Relaxed crystal structures

YWN2 (P-1), relaxed in r2SCANh:
{"group": "P-1", "cell": {"a": 6.365, "b": 6.4, "c": 5.639, "alpha": 73.73, "beta": 73.43, "gamma": 59.88}, "sites": [["Y", "1b", 0, 0, 0.5], ["Y", "1f", 0.5, 0, 0.5], ["Y", "1g", 0, 0.5, 0.5], ["Y", "1h", 0.5, 0.5, 0.5], ["W", "2i", 0.2508, 0.2116, -0.0022], ["W", "2i", 0.217, 0.7785, -0.0026], ["N", "2i", 0.8764, 0.878, 0.253], ["N", "2i", 0.3794, 0.8687, 0.2333], ["N", "2i", 0.8808, 0.3844, 0.2171], ["N", "2i", 0.3831, 0.3756, 0.2051]]}

YIn (R3m), no spin, relaxed in r2SCAN:
{"group": "R3m", "cell": {"a": 10.671, "c": 25.987}, "sites": [["Y", "3a", 0, 0, 0], ["Y", "3a", 0, 0, 0.1287], ["Y", "3a", 0, 0, 0.3783], ["Y", "3a", 0, 0, 0.6257], ["Y", "9b", 0.1587, 0.8413, 0.7058], ["Y", "9b", 0.1659, 0.8341, 0.4588], ["Y", "9b", 0.1682, 0.8318, 0.2055], ["Y", "9b", 0.1678, 0.8322, 0.9512], ["In", "3a", 0, 0, 0.2508], ["In", "3a", 0, 0, 0.5017], ["In", "3a", 0, 0, 0.757], ["In", "3a", 0, 0, 0.8762], ["In", "9b", 0.1564, 0.8436, 0.0747], ["In", "9b", 0.1632, 0.8368, 0.3311], ["In", "9b", 0.1626, 0.8374, 0.8298], ["In", "9b", 0.173, 0.827, 0.5838]]}
